Relaxed point defects in Zn2Mo3O8 (R-3m)

Each is one defect in a periodic cell, named by the atoms that it adds and removes. Nearby atoms may have rearranged, and its site needn't be the most stable one. Unless it was free, the lattice is the bulk crystal's, which may come from another functional.

One interstitial Mo atom (Mo19O48Zn12, charge +1, atomic moments summing to 0.9 μB), loosely relaxed in r2SCAN:
79
Lattice="-8.6502 -4.9942 0 -8.6502 4.9942 0 -2.8834 -1.6647 -10.4088" pbc="T T T"
Zn -8.682 -4.947 -9.701
Zn -11.498 0.03 -9.649
Zn -5.766 -0.004 -9.627
O -11.516 -3.34 -9.261
O -5.771 -3.298 -9.187
O -8.663 1.647 -9.249
O -10.149 -5.859 -8.81
O -14.419 -3.232 -8.808
O -10.02 -0.87 -8.796
O -15.827 -0.814 -8.805
O -13.015 -0.819 -8.792
O -8.618 -3.273 -8.749
O -7.251 -0.861 -8.737
O -4.279 -0.864 -8.746
O -11.562 1.724 -8.746
Mo -11.525 -4.819 -7.805
Mo -16.036 -2.6 -7.797
Mo -12.795 -2.604 -7.798
Mo -10.226 -2.605 -7.802
Mo -14.423 0.108 -7.847
Mo -8.653 0.177 -7.79
Mo -9.953 2.396 -7.8
Mo -7.027 -2.58 -7.695
Mo -4.506 -2.58 -7.701
O -14.417 -1.707 -6.708
O -8.656 -1.666 -6.676
O -11.526 3.332 -6.683
O -12.891 -4.083 -6.559
O -10.146 -4.14 -6.563
O -17.322 -1.721 -6.591
O -11.511 -1.726 -6.592
O -10.039 0.859 -6.558
O -7.291 0.917 -6.55
O -5.764 -1.494 -6.404
O -15.764 0.753 -6.418
O -13.07 0.751 -6.421
Zn -17.386 -0.058 -5.629
Zn -11.447 -0.063 -5.629
Zn -5.765 0.276 -5.612
Mo -5.764 -3.179 -5.267
Zn -14.411 -1.726 -4.772
Zn -8.818 -1.6 -4.774
Zn -11.369 3.395 -4.779
O -7.307 -2.609 -4.044
O -14.407 0.1 -4.009
O -12.876 2.384 -4.036
O -8.672 0.066 -3.851
O -12.942 -2.551 -3.822
O -10.183 -2.542 -3.83
O -2.865 0.064 -3.85
O -7.24 2.446 -3.83
O -10.004 2.455 -3.831
O -17.316 -0.04 -3.706
O -11.515 -0.04 -3.703
O -5.765 -0.011 -3.732
Mo -5.766 -1.893 -2.764
Mo -10.26 -4.098 -2.604
Mo -11.54 -1.884 -2.612
Mo -15.718 0.889 -2.615
Mo -13.103 0.891 -2.605
Mo -9.926 0.904 -2.604
Mo -7.362 0.889 -2.611
Mo -4.17 0.883 -2.602
Mo -8.643 3.116 -2.616
O -7.154 -0.844 -1.694
O -4.377 -0.847 -1.683
O -8.624 -3.39 -1.641
O -15.864 -0.802 -1.643
O -12.966 -0.799 -1.639
O -10.176 -0.805 -1.598
O -11.56 1.622 -1.623
O -5.768 1.558 -1.605
O -10.015 4.181 -1.595
O -5.77 -3.306 -1.226
O -8.638 1.637 -1.155
O -11.541 -3.362 -1.146
Zn -8.637 -1.659 -0.772
Zn -14.414 -1.715 -0.747
Zn -2.901 -1.642 -0.717

O in place of one Zn atom (Mo18O49Zn11, charge +2, atomic moments summing to 1.8 μB), loosely relaxed in r2SCAN:
78
Lattice="-8.6502 -4.9942 0 -8.6502 4.9942 0 -2.8834 -1.6647 -10.4088" pbc="T T T"
Zn -17.297 -0.001 -9.656
Zn -11.541 0 -9.645
Zn -5.766 -0.004 -9.624
O -14.441 1.646 -9.259
O -11.521 -3.302 -9.246
O -8.606 1.641 -9.246
O -14.403 -3.257 -8.799
O -8.657 -3.259 -8.797
O -18.799 -0.869 -8.805
O -15.798 -0.881 -8.801
O -13.039 -0.875 -8.798
O -10.028 -0.864 -8.804
O -7.274 -0.878 -8.796
O -4.257 -0.869 -8.795
O -11.529 1.735 -8.805
Mo -11.531 -4.786 -7.814
Mo -15.988 -2.609 -7.786
Mo -12.803 -2.565 -7.783
Mo -10.25 -2.562 -7.788
Mo -7.067 -2.611 -7.79
Mo -14.44 0.169 -7.794
Mo -8.618 0.169 -7.782
Mo -13.167 2.381 -7.818
Mo -9.906 2.384 -7.821
O -14.409 -1.669 -6.693
O -8.648 -1.666 -6.689
O -11.463 3.339 -6.742
O -12.913 -4.119 -6.583
O -10.145 -4.123 -6.582
O -17.291 -1.74 -6.588
O -11.526 -1.695 -6.557
O -5.775 -1.741 -6.588
O -15.827 0.84 -6.563
O -7.229 0.843 -6.558
O -13.039 0.856 -6.587
O -10.021 0.859 -6.588
Zn -17.351 -0.036 -5.676
Zn -5.693 -0.038 -5.673
Zn -11.525 0.074 -5.677
O -11.493 3.335 -5.383
Zn -14.419 -1.652 -4.791
Zn -8.669 -1.679 -4.783
O -12.936 -2.546 -3.882
O -7.169 -2.517 -3.859
O -8.695 0.061 -3.878
O -10.13 -2.509 -3.801
O -4.4 -2.54 -3.825
O -14.429 0.039 -3.828
O -7.258 2.507 -3.832
O -8.664 -5 -3.714
O -11.518 -0.009 -3.731
O -5.792 0.035 -3.739
O -2.872 0.069 -3.637
O -10.017 2.468 -3.483
Mo -7.037 -4.031 -2.654
Mo -11.604 -1.88 -2.654
Mo -5.741 -1.847 -2.656
Mo -7.42 0.915 -2.674
Mo -10.225 -4.053 -2.58
Mo -10.007 0.789 -2.578
Mo -4.244 0.929 -2.603
Mo -13.145 0.967 -2.647
Mo -8.577 3.262 -2.57
O -7.196 -0.734 -1.678
O -5.819 1.615 -1.664
O -8.623 -3.394 -1.616
O -15.901 -0.824 -1.577
O -12.888 -0.844 -1.645
O -10.121 -0.807 -1.601
O -4.434 -0.785 -1.59
O -11.567 1.544 -1.578
O -1.339 -0.745 -1.537
O -11.568 -3.378 -1.171
O -5.777 -3.307 -1.191
O -8.763 1.715 -1.208
Zn -2.886 -1.666 -0.791
Zn -14.361 -1.67 -0.725
Zn -8.583 -1.68 -0.726

O in place of one Zn atom (Mo18O49Zn11, charge +4), loosely relaxed in r2SCAN:
78
Lattice="-8.6502 -4.9942 0 -8.6502 4.9942 0 -2.8834 -1.6647 -10.4088" pbc="T T T"
Zn -8.637 -4.985 -9.679
Zn -5.767 -0.007 -9.665
Zn -11.548 -0.016 -9.645
O -14.402 1.644 -9.268
O -11.533 -3.314 -9.21
O -8.665 1.64 -9.237
O -10.14 -5.85 -8.805
O -14.429 -3.278 -8.767
O -8.641 -3.258 -8.804
O -15.811 -0.894 -8.792
O -13.054 -0.89 -8.803
O -10.023 -0.872 -8.807
O -7.269 -0.876 -8.784
O -4.255 -0.857 -8.781
O -11.527 1.738 -8.795
Mo -4.491 -2.562 -7.862
Mo -11.521 -4.763 -7.757
Mo -15.981 -2.656 -7.775
Mo -7.087 -2.659 -7.793
Mo -12.803 -2.557 -7.761
Mo -10.253 -2.545 -7.774
Mo -14.484 0.142 -7.818
Mo -8.586 0.147 -7.795
Mo -9.924 2.45 -7.842
O -14.432 -1.673 -6.7
O -8.624 -1.668 -6.699
O -13.057 0.85 -6.674
O -10.02 0.85 -6.665
O -11.541 3.153 -6.725
O -12.916 -4.118 -6.558
O -10.129 -4.111 -6.57
O -17.294 -1.74 -6.609
O -11.531 -1.674 -6.552
O -5.777 -1.746 -6.633
O -15.837 0.825 -6.562
O -7.24 0.829 -6.532
Zn -17.359 -0.057 -5.659
Zn -5.698 -0.071 -5.671
Zn -11.541 0.143 -5.705
O -11.54 3.034 -5.344
Zn -14.403 -1.654 -4.793
Zn -8.669 -1.651 -4.794
O -7.145 -2.478 -3.882
O -7.279 2.517 -3.875
O -12.94 -2.5 -3.834
O -10.129 -2.492 -3.827
O -14.408 0.034 -3.817
O -8.663 0.035 -3.814
O -2.88 0.107 -3.825
O -17.267 0.014 -3.729
O -11.532 0.035 -3.728
O -5.802 0.008 -3.736
O -4.41 -2.537 -3.512
O -10.008 2.458 -3.499
Mo -7.038 -3.983 -2.677
Mo -11.542 -1.869 -2.657
Mo -7.385 1.01 -2.68
Mo -10.284 -4.072 -2.649
Mo -5.854 -1.693 -2.583
Mo -13.092 0.836 -2.591
Mo -9.975 0.818 -2.566
Mo -4.138 0.918 -2.649
Mo -8.584 3.297 -2.582
O -8.562 -3.396 -1.658
O -5.856 1.593 -1.667
O -15.884 -0.791 -1.623
O -12.94 -0.784 -1.584
O -10.127 -0.788 -1.574
O -7.191 -0.8 -1.615
O -4.421 -0.738 -1.585
O -1.348 -0.729 -1.572
O -11.534 1.534 -1.559
O -11.536 -3.318 -1.189
O -5.68 -3.239 -1.222
O -8.738 1.76 -1.211
Zn -2.887 -1.663 -0.811
Zn -14.404 -1.729 -0.729
Zn -8.667 -1.736 -0.702

O in place of one Zn atom (Mo18O49Zn11, charge -2), loosely relaxed in r2SCAN:
78
Lattice="-8.6502 -4.9942 0 -8.6502 4.9942 0 -2.8834 -1.6647 -10.4088" pbc="T T T"
Zn -8.615 -4.97 -9.675
Zn -5.675 -0.072 -9.623
Zn -11.551 0.117 -9.622
O -5.808 -3.351 -9.237
O -11.538 -3.28 -9.243
O -8.611 1.639 -9.248
O -15.783 -0.905 -8.852
O -10.091 -5.823 -8.784
O -14.347 -3.29 -8.809
O -8.677 -3.224 -8.849
O -7.244 -0.872 -8.79
O -13.03 -0.84 -8.79
O -10.024 -0.788 -8.808
O -4.227 -0.878 -8.607
O -11.526 1.775 -8.608
Mo -15.939 -2.631 -7.808
Mo -7.104 -2.62 -7.792
Mo -12.782 -2.547 -7.77
Mo -10.249 -2.496 -7.804
Mo -14.476 0.155 -7.792
Mo -8.6 0.2 -7.773
Mo -11.439 -4.749 -7.742
Mo -9.831 2.461 -7.746
Mo -13.206 2.362 -7.619
O -14.403 -1.688 -6.685
O -8.662 -1.635 -6.685
O -7.255 -4.185 -6.593
O -10.071 -4 -6.577
O -17.15 -1.724 -6.58
O -11.519 -1.621 -6.57
O -7.167 0.828 -6.57
O -12.858 -4.082 -6.531
O -5.915 -1.765 -6.52
O -2.335 -1.349 -6.512
O -13.145 0.751 -6.517
O -9.965 0.897 -6.533
O -12.142 2.95 -6.015
Zn -8.751 -5.051 -5.604
Zn -5.623 -0.06 -5.626
Zn -11.516 0.18 -5.621
Zn -14.419 -1.678 -4.74
Zn -8.662 -1.665 -4.74
O -12.931 -2.534 -3.838
O -10.149 -2.533 -3.843
O -7.179 -2.541 -3.846
O -14.437 0.042 -3.843
O -8.656 0.05 -3.837
O -2.888 0.075 -3.819
O -13.063 2.441 -3.786
O -10.027 2.448 -3.817
O -7.264 2.459 -3.843
O -17.317 -0.014 -3.711
O -11.541 0 -3.717
O -5.768 -0.012 -3.719
Mo -10.286 -4.096 -2.628
Mo -11.539 -1.852 -2.612
Mo -5.765 -1.877 -2.629
Mo -15.72 0.909 -2.609
Mo -13.154 0.934 -2.625
Mo -7.37 0.915 -2.61
Mo -4.145 0.894 -2.624
Mo -9.944 0.95 -2.622
Mo -8.686 3.121 -2.629
O -8.645 -3.404 -1.605
O -15.918 -0.796 -1.606
O -12.916 -0.828 -1.615
O -10.167 -0.822 -1.618
O -7.171 -0.789 -1.615
O -4.417 -0.799 -1.573
O -11.546 1.562 -1.571
O -5.791 1.587 -1.618
O -10.025 4.196 -1.563
O -14.436 1.651 -1.161
O -11.531 -3.342 -1.142
O -8.656 1.669 -1.141
Zn -14.42 -1.68 -0.776
Zn -8.661 -1.664 -0.773
Zn -11.55 3.317 -0.767

O in place of one Zn atom (Mo18O49Zn11, charge -4), loosely relaxed in r2SCAN:
78
Lattice="-8.6502 -4.9942 0 -8.6502 4.9942 0 -2.8834 -1.6647 -10.4088" pbc="T T T"
Zn -5.759 0.017 -9.66
Zn -17.221 0.028 -9.628
Zn -11.495 -0.031 -9.643
O -14.405 1.648 -9.262
O -8.571 1.632 -9.26
O -11.501 -3.309 -9.245
O -18.741 -0.849 -8.865
O -4.234 -0.846 -8.861
O -11.478 1.729 -8.879
O -14.378 -3.265 -8.786
O -8.605 -3.245 -8.788
O -15.747 -0.877 -8.791
O -13.002 -0.884 -8.807
O -9.985 -0.868 -8.795
O -7.232 -0.864 -8.781
Mo -11.493 -4.834 -7.816
Mo -15.967 -2.608 -7.787
Mo -12.743 -2.574 -7.757
Mo -10.239 -2.574 -7.767
Mo -7.002 -2.606 -7.778
Mo -14.368 0.198 -7.772
Mo -8.6 0.191 -7.767
Mo -13.084 2.409 -7.837
Mo -9.886 2.415 -7.849
O -11.458 3.323 -6.9
O -14.38 -1.663 -6.676
O -8.609 -1.663 -6.674
O -12.884 -4.163 -6.583
O -10.099 -4.161 -6.592
O -17.266 -1.715 -6.592
O -11.488 -1.748 -6.553
O -5.714 -1.731 -6.574
O -12.961 0.881 -6.589
O -10.015 0.908 -6.576
O -15.77 0.851 -6.533
O -7.205 0.858 -6.526
Zn -5.652 -0.064 -5.629
Zn -17.31 -0.035 -5.643
Zn -11.446 1.173 -5.324
Zn -14.407 -1.654 -4.756
Zn -8.685 -1.657 -4.754
O -12.165 2.846 -4.623
O -4.694 -2.702 -4.009
O -12.945 -2.519 -3.852
O -2.872 0.166 -3.891
O -9.913 2.394 -3.898
O -7.247 -2.565 -3.841
O -10.161 -2.497 -3.842
O -14.494 0.017 -3.831
O -8.651 0.037 -3.837
O -7.229 2.437 -3.841
O -17.318 -0.017 -3.729
O -11.576 0.045 -3.686
O -5.785 -0.038 -3.719
Mo -10.297 -4.077 -2.649
Mo -7.093 -4.086 -2.583
Mo -5.825 -1.889 -2.6
Mo -11.56 -1.837 -2.627
Mo -13.209 0.909 -2.582
Mo -9.942 0.94 -2.607
Mo -7.37 0.901 -2.612
Mo -4.144 0.899 -2.649
Mo -8.667 3.109 -2.643
O -8.683 -3.416 -1.581
O -15.942 -0.814 -1.58
O -12.919 -0.836 -1.571
O -10.172 -0.819 -1.598
O -7.184 -0.786 -1.567
O -4.382 -0.801 -1.639
O -1.394 -0.803 -1.628
O -11.542 1.605 -1.62
O -5.781 1.577 -1.609
O -11.551 -3.334 -1.168
O -5.806 -3.329 -1.117
O -8.65 1.663 -1.149
Zn -14.44 -1.694 -0.778
Zn -8.68 -1.684 -0.765
Zn -2.893 -1.663 -0.787

O in place of one Zn atom (Mo18O49Zn11, charge +3, atomic moments summing to 1 μB), loosely relaxed in r2SCAN:
78
Lattice="-8.6502 -4.9942 0 -8.6502 4.9942 0 -2.8834 -1.6647 -10.4088" pbc="T T T"
Zn -17.337 -0.032 -9.66
Zn -11.544 -0.049 -9.66
Zn -5.769 -0.005 -9.64
O -5.759 -3.301 -9.282
O -11.534 -3.313 -9.21
O -8.596 1.64 -9.24
O -14.403 -3.266 -8.784
O -8.652 -3.278 -8.783
O -18.812 -0.88 -8.765
O -15.805 -0.868 -8.796
O -13.061 -0.883 -8.807
O -10.025 -0.887 -8.814
O -7.27 -0.897 -8.81
O -4.251 -0.868 -8.778
O -11.522 1.706 -8.811
Mo -13.088 2.393 -7.899
Mo -15.985 -2.627 -7.774
Mo -12.818 -2.557 -7.769
Mo -7.118 -2.641 -7.818
Mo -10.279 -2.543 -7.758
Mo -14.479 0.154 -7.809
Mo -8.613 0.153 -7.796
Mo -9.877 2.371 -7.796
Mo -11.516 -4.773 -7.749
O -5.759 -1.761 -6.682
O -8.636 -1.686 -6.694
O -14.426 -1.644 -6.688
O -13.047 0.843 -6.671
O -11.556 3.268 -6.724
O -12.922 -4.115 -6.56
O -10.135 -4.1 -6.551
O -17.286 -1.756 -6.566
O -15.833 0.836 -6.564
O -10.005 0.823 -6.599
O -7.228 0.824 -6.564
O -11.543 -1.667 -6.545
Zn -17.356 -0.055 -5.665
Zn -5.707 -0.087 -5.693
Zn -11.551 0.154 -5.663
O -11.516 2.926 -5.389
Zn -14.405 -1.641 -4.781
Zn -8.677 -1.641 -4.789
O -7.147 -2.494 -3.897
O -7.277 2.515 -3.878
O -12.932 -2.495 -3.842
O -10.134 -2.477 -3.812
O -14.416 0.05 -3.802
O -8.674 0.049 -3.822
O -5.797 0.015 -3.759
O -2.878 0.125 -3.841
O -8.644 -4.986 -3.733
O -11.532 0.035 -3.709
O -4.379 -2.516 -3.631
O -10.012 2.461 -3.482
Mo -7.065 -3.977 -2.671
Mo -7.376 0.996 -2.683
Mo -10.298 -4.063 -2.64
Mo -11.559 -1.86 -2.643
Mo -5.827 -1.742 -2.614
Mo -9.987 0.815 -2.559
Mo -13.126 0.901 -2.59
Mo -4.145 0.917 -2.648
Mo -8.568 3.302 -2.572
O -7.185 -0.776 -1.651
O -5.851 1.608 -1.67
O -8.579 -3.394 -1.635
O -15.89 -0.817 -1.594
O -12.914 -0.786 -1.602
O -10.11 -0.777 -1.558
O -4.422 -0.742 -1.599
O -1.347 -0.717 -1.566
O -11.552 1.55 -1.549
O -11.558 -3.317 -1.175
O -5.742 -3.252 -1.193
O -8.727 1.744 -1.207
Zn -2.888 -1.653 -0.824
Zn -14.365 -1.719 -0.725
Zn -8.619 -1.718 -0.705

O in place of one Zn atom (Mo18O49Zn11, charge +1, atomic moments summing to 0.9 μB), loosely relaxed in r2SCAN:
78
Lattice="-8.6502 -4.9942 0 -8.6502 4.9942 0 -2.8834 -1.6647 -10.4088" pbc="T T T"
Zn -17.289 0.005 -9.65
Zn -11.536 -0.015 -9.641
Zn -5.759 -0.009 -9.631
O -8.607 1.643 -9.254
O -11.529 -3.29 -9.244
O -14.449 1.643 -9.248
O -14.399 -3.263 -8.794
O -8.657 -3.258 -8.79
O -18.792 -0.871 -8.804
O -15.796 -0.883 -8.798
O -13.042 -0.874 -8.792
O -10.021 -0.867 -8.802
O -7.264 -0.883 -8.793
O -4.251 -0.873 -8.798
O -11.523 1.725 -8.809
Mo -11.522 -4.783 -7.809
Mo -15.99 -2.607 -7.786
Mo -12.807 -2.567 -7.774
Mo -10.248 -2.563 -7.781
Mo -7.067 -2.609 -7.777
Mo -14.442 0.162 -7.783
Mo -8.62 0.166 -7.786
Mo -13.153 2.373 -7.822
Mo -9.896 2.38 -7.828
O -2.875 -1.633 -6.758
O -14.415 -1.672 -6.678
O -8.648 -1.664 -6.678
O -12.909 -4.13 -6.578
O -10.142 -4.122 -6.578
O -17.291 -1.741 -6.585
O -11.527 -1.691 -6.556
O -5.761 -1.742 -6.587
O -15.833 0.839 -6.559
O -13.039 0.849 -6.591
O -7.228 0.842 -6.564
O -10.017 0.854 -6.592
Zn -17.359 -0.043 -5.654
Zn -5.705 -0.037 -5.664
Zn -11.524 0.083 -5.663
O -11.415 3.198 -5.407
Zn -8.667 -1.668 -4.76
Zn -14.432 -1.649 -4.761
O -12.939 -2.54 -3.874
O -8.684 0.072 -3.874
O -10.142 -2.524 -3.826
O -7.173 -2.51 -3.848
O -4.407 -2.511 -3.82
O -14.421 0.063 -3.849
O -7.266 2.491 -3.831
O -8.656 -4.986 -3.711
O -11.526 -0.009 -3.732
O -5.783 0.031 -3.732
O -2.885 0.067 -3.631
O -10.036 2.489 -3.626
Mo -11.581 -1.86 -2.651
Mo -7.408 0.911 -2.654
Mo -10.209 -4.061 -2.583
Mo -7.029 -4.042 -2.642
Mo -5.748 -1.854 -2.636
Mo -9.975 0.865 -2.6
Mo -4.242 0.935 -2.597
Mo -13.139 0.977 -2.648
Mo -8.621 3.197 -2.584
O -12.903 -0.834 -1.658
O -7.191 -0.748 -1.653
O -8.639 -3.379 -1.618
O -15.907 -0.778 -1.613
O -10.159 -0.822 -1.638
O -4.436 -0.775 -1.571
O -11.554 1.562 -1.578
O -5.806 1.619 -1.644
O -1.348 -0.761 -1.539
O -11.554 -3.382 -1.172
O -5.768 -3.316 -1.176
O -8.713 1.685 -1.177
Zn -2.893 -1.661 -0.787
Zn -14.399 -1.642 -0.756
Zn -8.633 -1.648 -0.743

O in place of one Zn atom (Mo18O49Zn11, charge -1, atomic moments summing to 0.9 μB), loosely relaxed in r2SCAN:
78
Lattice="-8.6502 -4.9942 0 -8.6502 4.9942 0 -2.8834 -1.6647 -10.4088" pbc="T T T"
Zn -8.609 -4.968 -9.669
Zn -5.652 -0.074 -9.616
Zn -11.537 0.111 -9.618
O -11.531 -3.297 -9.242
O -14.442 1.647 -9.24
O -8.613 1.644 -9.249
O -8.664 -3.222 -8.851
O -15.772 -0.905 -8.864
O -14.336 -3.291 -8.812
O -7.231 -0.868 -8.794
O -18.735 -0.832 -8.774
O -13.015 -0.849 -8.79
O -10.013 -0.798 -8.812
O -4.211 -0.886 -8.597
O -11.51 1.767 -8.596
Mo -15.932 -2.628 -7.816
Mo -12.769 -2.557 -7.772
Mo -7.089 -2.615 -7.795
Mo -10.242 -2.505 -7.808
Mo -14.466 0.151 -7.802
Mo -8.592 0.2 -7.78
Mo -11.441 -4.755 -7.725
Mo -9.814 2.467 -7.731
Mo -13.184 2.342 -7.615
O -14.394 -1.693 -6.694
O -8.653 -1.635 -6.693
O -7.241 -4.179 -6.6
O -10.063 -4.002 -6.573
O -17.13 -1.724 -6.574
O -11.506 -1.627 -6.567
O -7.163 0.833 -6.575
O -12.855 -4.081 -6.515
O -5.89 -1.766 -6.52
O -13.158 0.734 -6.505
O -9.94 0.89 -6.528
O -10.985 3.64 -6.469
O -12.08 2.835 -6.001
Zn -11.504 0.171 -5.654
Zn -5.637 -0.054 -5.644
Zn -17.379 -0.048 -5.62
Zn -14.428 -1.682 -4.761
Zn -8.68 -1.652 -4.762
O -10.156 -2.535 -3.851
O -7.193 -2.526 -3.853
O -7.278 2.473 -3.852
O -12.949 -2.526 -3.825
O -14.44 0.042 -3.85
O -8.669 0.051 -3.827
O -2.91 0.07 -3.815
O -10.045 2.457 -3.816
O -8.661 -4.991 -3.716
O -4.426 -2.529 -3.656
O -11.566 0.003 -3.723
O -5.792 -0.018 -3.718
Mo -10.298 -4.1 -2.636
Mo -7.072 -4.07 -2.626
Mo -11.528 -1.867 -2.626
Mo -5.832 -1.809 -2.607
Mo -13.135 0.861 -2.608
Mo -4.154 0.902 -2.62
Mo -9.949 0.96 -2.625
Mo -7.388 0.951 -2.623
Mo -8.7 3.13 -2.635
O -8.628 -3.395 -1.635
O -15.912 -0.767 -1.633
O -12.951 -0.82 -1.623
O -10.193 -0.821 -1.622
O -7.197 -0.802 -1.619
O -4.439 -0.787 -1.571
O -1.385 -0.791 -1.571
O -11.562 1.562 -1.582
O -5.815 1.586 -1.62
O -5.73 -3.307 -1.183
O -11.529 -3.343 -1.149
O -8.668 1.685 -1.148
Zn -14.457 -1.694 -0.759
Zn -8.706 -1.671 -0.754
Zn -2.915 -1.673 -0.763

O in place of one Mo atom (Mo17O49Zn12, charge -2, atomic moments summing to 1.8 μB), loosely relaxed in r2SCAN:
78
Lattice="-8.6502 -4.9942 0 -8.6502 4.9942 0 -2.8834 -1.6647 -10.4088" pbc="T T T"
Zn -11.522 -0.013 -9.669
Zn -8.936 -4.836 -9.571
Zn -5.737 0.085 -9.624
O -10.758 -3.789 -9.448
O -5.856 -3.299 -9.231
O -8.729 1.656 -9.244
O -14.691 -3.164 -9.013
O -13.194 -0.66 -9.025
O -10.057 -0.873 -8.782
O -4.296 -0.868 -8.761
O -7.224 -0.822 -8.774
O -15.989 -0.746 -8.764
O -11.576 1.684 -8.772
O -8.611 -3.11 -8.668
O -18.907 -0.99 -8.659
O -12.261 -2.954 -7.984
Mo -15.979 -2.582 -7.876
Mo -14.367 0.037 -7.909
Mo -8.613 0.216 -7.762
Mo -13.144 2.325 -7.753
Mo -11.669 -4.792 -7.73
Mo -10.374 -2.497 -7.74
Mo -7.05 -2.524 -7.741
Mo -9.942 2.359 -7.715
O -10.081 -4.158 -6.719
O -14.582 -1.55 -6.726
O -8.523 -1.597 -6.66
O -11.536 3.16 -6.658
O -7.149 -4.06 -6.582
O -13.035 0.753 -6.584
O -7.198 0.91 -6.579
O -17.331 -1.749 -6.521
O -5.718 -1.736 -6.525
O -10.007 0.83 -6.506
O -12.687 -4.634 -6.277
O -11.036 -1.678 -6.311
Zn -17.241 -0.016 -5.742
Zn -5.797 0.004 -5.659
Zn -11.54 0.029 -5.64
Zn -14.418 -1.654 -4.851
Zn -8.711 -1.648 -4.773
Zn -2.935 -1.617 -4.778
O -12.95 -2.505 -3.853
O -7.189 -2.506 -3.858
O -8.683 0.075 -3.861
O -7.262 2.491 -3.868
O -8.677 -4.98 -3.765
O -10.155 -2.519 -3.832
O -4.399 -2.509 -3.834
O -14.429 0.055 -3.844
O -2.897 0.057 -3.818
O -10.086 2.484 -3.849
O -11.56 0.017 -3.702
O -5.795 0.02 -3.721
Mo -7.394 0.946 -2.65
Mo -8.673 3.159 -2.658
Mo -10.272 -4.058 -2.628
Mo -7.076 -4.054 -2.643
Mo -11.555 -1.84 -2.618
Mo -5.806 -1.837 -2.626
Mo -13.169 0.94 -2.617
Mo -9.953 0.943 -2.624
Mo -4.191 0.947 -2.623
O -8.68 -3.386 -1.651
O -7.197 -0.772 -1.657
O -15.944 -0.787 -1.643
O -12.944 -0.791 -1.623
O -10.141 -0.801 -1.611
O -4.415 -0.78 -1.622
O -1.406 -0.798 -1.626
O -11.555 1.618 -1.62
O -5.794 1.624 -1.631
O -11.544 -3.323 -1.168
O -5.81 -3.315 -1.164
O -8.656 1.687 -1.193
Zn -8.684 -1.654 -0.66
Zn -14.446 -1.638 -0.731
Zn -2.918 -1.646 -0.73

O in place of one Mo atom (Mo17O49Zn12, charge -4), loosely relaxed in r2SCAN:
78
Lattice="-8.6502 -4.9942 0 -8.6502 4.9942 0 -2.8834 -1.6647 -10.4088" pbc="T T T"
Zn -8.929 -4.829 -9.565
Zn -11.594 -0.082 -9.605
Zn -5.724 0.099 -9.588
O -10.689 -3.805 -9.517
O -5.801 -3.229 -9.252
O -8.743 1.655 -9.251
O -14.737 -3.144 -9.062
O -13.291 -0.629 -9.07
O -10.071 -0.876 -8.779
O -7.232 -0.816 -8.8
O -4.27 -0.814 -8.769
O -16.026 -0.728 -8.763
O -11.553 1.684 -8.804
O -8.582 -3.116 -8.642
O -18.893 -0.987 -8.644
O -12.224 -2.911 -8.104
Mo -15.992 -2.563 -7.883
Mo -14.424 0.161 -7.884
Mo -8.622 0.193 -7.778
Mo -13.118 2.389 -7.782
Mo -11.589 -4.722 -7.7
Mo -10.341 -2.562 -7.702
Mo -7.005 -2.531 -7.718
Mo -9.957 2.348 -7.72
O -14.592 -1.557 -6.736
O -8.506 -1.591 -6.654
O -11.519 3.176 -6.651
O -10.034 -4.185 -6.619
O -13.028 0.79 -6.602
O -7.194 0.913 -6.598
O -7.111 -4.073 -6.488
O -17.328 -1.78 -6.496
O -5.701 -1.728 -6.497
O -10.007 0.821 -6.498
O -12.645 -4.567 -6.244
O -11 -1.732 -6.234
Zn -17.2 -0.053 -5.731
Zn -11.567 -0.017 -5.699
Zn -5.759 0.042 -5.712
Zn -14.431 -1.658 -4.89
Zn -8.759 -1.657 -4.806
Zn -2.941 -1.61 -4.797
O -7.214 -2.512 -3.857
O -8.692 0.067 -3.865
O -7.265 2.488 -3.859
O -12.963 -2.512 -3.85
O -10.156 -2.531 -3.808
O -4.407 -2.513 -3.849
O -14.445 0.042 -3.843
O -2.898 0.043 -3.802
O -10.09 2.485 -3.841
O -8.683 -4.991 -3.735
O -11.569 0.006 -3.716
O -5.797 0.017 -3.737
Mo -7.397 0.932 -2.656
Mo -10.279 -4.067 -2.611
Mo -7.088 -4.056 -2.64
Mo -11.569 -1.847 -2.619
Mo -5.816 -1.841 -2.643
Mo -13.175 0.933 -2.636
Mo -9.962 0.932 -2.632
Mo -4.2 0.938 -2.623
Mo -8.677 3.152 -2.646
O -7.206 -0.781 -1.674
O -8.688 -3.388 -1.642
O -15.941 -0.796 -1.637
O -12.958 -0.796 -1.632
O -10.151 -0.807 -1.616
O -4.417 -0.798 -1.632
O -1.411 -0.81 -1.617
O -11.569 1.613 -1.639
O -5.8 1.613 -1.632
O -11.562 -3.326 -1.166
O -5.806 -3.317 -1.185
O -8.663 1.665 -1.195
Zn -14.444 -1.653 -0.716
Zn -2.918 -1.672 -0.717
Zn -8.71 -1.634 -0.629
